Relaxed crystal structures

Tb2O2Se (P-3m1), relaxed in r2SCAN:
{"group": "P-3m1", "cell": {"a": 3.85, "c": 6.822}, "sites": [["Tb", "2d", "1/3", "2/3", 0.2907], ["O", "2d", "1/3", "2/3", 0.6253], ["Se", "1a", 0, 0, 0]]}

Tb2SeS2 (Immm), relaxed in r2SCAN:
{"group": "Immm", "cell": {"a": 4.052, "b": 5.394, "c": 12.8}, "sites": [["Tb", "4i", 0, 0, 0.1601], ["Se", "2b", 0, 0.5, 0.5], ["S", "4j", 0.5, 0, 0.3035]]}

Tb2SeS2 (Pnma), relaxed in r2SCAN:
{"group": "Pnma", "cell": {"a": 10.932, "b": 3.902, "c": 10.599}, "sites": [["Tb", "4c", 0.9905, 0.25, 0.3169], ["Tb", "4c", 0.3098, 0.25, 0.494], ["S", "4c", 0.0427, 0.25, 0.8726], ["S", "4c", 0.8812, 0.25, 0.5555], ["Se", "4c", 0.2289, 0.25, 0.1979]]}

Tb2SeS2 (Pnma), relaxed in HSEsol:
{"group": "Pnma", "cell": {"a": 10.825, "b": 3.862, "c": 10.445}, "sites": [["Tb", "4c", 0.9903, 0.25, 0.3167], ["Tb", "4c", 0.3092, 0.25, 0.4939], ["S", "4c", 0.042, 0.25, 0.8733], ["S", "4c", 0.8805, 0.25, 0.5553], ["Se", "4c", 0.2293, 0.25, 0.1995]]}

Tb2Te3 (Fddd), relaxed in r2SCAN:
{"group": "Fddd", "origin": 2, "cell": {"a": 8.783, "b": 12.359, "c": 26.236}, "sites": [["Tb", "16g", 0.125, 0.125, 0.0418], ["Tb", "16g", 0.125, 0.125, 0.3761], ["Te", "16e", 0.374, 0.125, 0.125], ["Te", "32h", 0.1219, 0.3746, 0.2074]]}

NdTbS3 (Pnma), relaxed in r2SCAN:
{"group": "Pnma", "cell": {"a": 7.415, "b": 3.996, "c": 15.43}, "sites": [["Nd", "4c", 0.1433, 0.25, 0.2016], ["Tb", "4c", 0.268, 0.25, 0.9566], ["S", "4c", 0.0115, 0.25, 0.3946], ["S", "4c", 0.1492, 0.25, 0.784], ["S", "4c", 0.3746, 0.25, 0.563]]}

Tb2MgTiO6 (P21/c), relaxed in r2SCAN:
{"group": "P2_1/c", "cell": {"a": 5.305, "b": 5.594, "c": 9.279, "beta": 124.6}, "sites": [["Tb", "4e", 0.2311, 0.0657, 0.7485], ["Mg", "2a", 0, 0, 0], ["Ti", "2d", 0.5, 0, 0.5], ["O", "4e", 0.1481, 0.1897, 0.446], ["O", "4e", 0.2538, 0.7052, 0.4408], ["O", "4e", 0.3658, 0.0391, 0.2565]]}
